Relaxed surfaces of Ba6ZrNb4O18 (R-3m)

Miller indices refer to the conventional cell with roughly a = 5.8 Å, c = 42.8 Å. A slab's termination, or an adsorbate's site, needn't be the most stable one. Unless it was free, the lattice is the bulk crystal's, which may come from another functional.

A (0001) slab (6 Ba, 4 Nb, 18 O and 1 Zr atoms), relaxed in r2SCAN:
29
Lattice="5.8366 0 0 -2.9183 5.0546 0 0 0 28.3542" pbc="T T F"
Ba 0 0 8.144
O 2.918 0.048 8.376
O 1.501 2.503 8.376
O 4.336 2.503 8.376
Nb 2.918 1.685 9.197
Ba 0 3.37 10.411
O 1.421 0.82 10.683
O 4.416 0.82 10.683
O 2.918 3.414 10.683
Nb 0 0 11.741
Ba 2.918 1.685 12.943
O 0 1.635 12.986
O -1.502 4.237 12.986
O 1.502 4.237 12.986
Zr 0 3.37 14.177
Ba 0 0 15.412
O 2.918 0.05 15.368
O 1.502 2.502 15.368
O 4.334 2.502 15.368
Nb 2.918 1.685 16.613
O 1.498 0.865 17.671
O 4.339 0.865 17.671
O 2.918 3.325 17.671
Ba 0 3.37 17.943
Nb 0 0 19.158
O 0 1.637 19.978
O -1.501 4.236 19.978
O 1.501 4.236 19.978
Ba 2.918 1.685 20.21
